Relaxed surfaces of SnZr3O8 (P1)

Miller indices refer to the conventional cell with roughly a = 5.1 Å, b = 5.2 Å, c = 5.3 Å, alpha = 90.0°, beta = 99.0°, gamma = 90.0°. A slab's termination, or an adsorbate's site, needn't be the most stable one. Unless it was free, the lattice is the bulk crystal's, which may come from another functional.

A (111) slab (32 O, 4 Sn and 12 Zr atoms), relaxed in r2SCAN with the first 20 atoms held:
48
Lattice="7.391 0 0 -3.2282 6.7479 0 0 0 25.6474" pbc="T T F"
O 3.418 3.969 10.724
O -0.522 3.208 10.869
Zr 1.386 4.136 11.276
Zr -2.122 4.54 11.337
Zr 3.254 0.603 11.423
Sn -0.348 1.142 11.599
O 1.585 1.886 11.783
O 5.074 1.296 12.056
O -0.131 5.416 12.441
O 4.108 6.055 12.387
O 4.989 3.795 13.228
O 2.129 4.093 13.207
O -0.307 1.814 13.578
O 3.144 1.053 13.722
Zr 5.052 1.981 14.129
Zr 1.543 2.385 14.19
Zr 3.691 5.196 14.276
Sn 0.089 5.735 14.452
O 2.022 6.479 14.637
O -1.879 5.889 14.909
O 0.79 1.259 7.523
O 5.359 1.596 7.567
O -0.219 5.999 7.744
O 3.262 5.328 7.982
Zr -2.119 6.263 8.368
Zr 1.539 6.646 8.419
Zr -0.448 2.457 8.56
Sn 3.4 3.375 8.782
O 5.348 3.999 8.885
O 1.401 3.441 9.111
O 3.58 1.464 9.517
O 6.802 0.748 9.661
O 1.289 5.942 10.379
O -1.543 6.242 10.355
O 3.561 3.237 15.289
O 0.414 3.897 15.274
O 5.871 1.955 15.993
O 1.361 1.611 16.063
O 3.553 5.56 16.589
O 0.144 6.374 16.556
Zr -1.949 6.485 16.941
Zr 5.286 0.394 17.038
Zr 0.12 2.975 17.139
Sn 3.772 3.504 17.3
O -1.695 4.312 17.569
O 1.845 3.675 17.892
O -0.128 0.983 17.975
O 4.264 1.749 18.099

A (110) slab (24 O, 3 Sn and 9 Zr atoms), relaxed in r2SCAN with the first 12 atoms held:
36
Lattice="5.4247 0 0 -0.5962 7.3669 0 0 0 24.3784" pbc="T T F"
O 3.828 6.028 11.105
O 1.166 6.359 11.061
Sn 0.88 0.86 11.297
O 3.817 3.158 11.281
Zr 0.025 4.592 11.432
O 1.092 2.852 11.603
O 2.492 0.949 12.623
Zr 2.851 6.536 12.842
O 5.188 0.474 12.935
Zr 2.76 3.009 13.004
O 1.607 4.83 13.147
O 4.334 4.658 13.317
O 2.019 2.592 7.56
O 4.913 2.629 7.573
O 3.902 7.045 7.725
O 1.115 6.282 7.779
Sn 0.896 4.236 7.907
Zr 0.678 0.829 7.987
Zr 3.566 2.777 9.178
O 2.478 4.537 9.163
Zr 2.839 6.571 9.349
O -0.336 4.314 9.433
O 2.262 0.998 9.504
O 5 1.037 9.762
O 3.797 2.285 14.599
O 1.194 2.728 14.708
O 3.249 6.761 14.848
Sn 0.216 4.539 14.939
Zr -0.028 0.935 15.147
O 0.494 6.534 15.142
Zr 2.845 2.803 16.285
O 4.429 4.023 16.433
Zr 2.114 6.791 16.42
O 1.804 4.686 16.46
O 1.534 1.096 16.657
O 4.095 0.978 16.816

A (01-1) slab (24 O, 3 Sn and 9 Zr atoms), relaxed in r2SCAN with the first 12 atoms held:
36
Lattice="5.1636 0 0 0.8243 7.3938 0 0 0 24.8554" pbc="T T F"
O 2.717 2.344 11.227
O 1.243 6.613 11.34
Zr 4.868 5.105 11.504
Zr 4.42 1.211 11.771
O 5.416 3.156 11.928
O 3.992 7.017 12.094
O 3.167 4.648 12.67
Zr 1.932 3.098 13.114
Sn 2.384 6.507 13.217
O 0.739 0.984 13.369
O 3.489 1.866 13.628
O 0.78 5.225 13.55
O 2.941 5.758 7.501
O 0.355 2.823 7.577
Zr 4.232 1.324 8.027
O 5.565 6.701 7.986
Zr 4.478 4.724 8.101
O 3.166 3.099 8.275
O 2.408 0.781 8.879
Zr 2.089 6.475 9.22
Sn 1.672 2.657 9.52
O 0.902 4.537 9.627
O 5.2 1.369 9.779
O 3.622 5.271 9.882
O 3.433 6.356 14.932
O 1.085 3.077 15.008
Zr 4.744 1.55 15.299
O 0.955 7.007 15.578
Zr 5.096 5.16 15.699
O 3.885 3.49 15.876
O 3.171 1.163 16.561
Sn 2.17 2.958 16.751
Zr 2.666 6.93 16.77
O 1.575 4.853 17.019
O 0.797 1.553 17.187
O 4.176 5.857 17.342
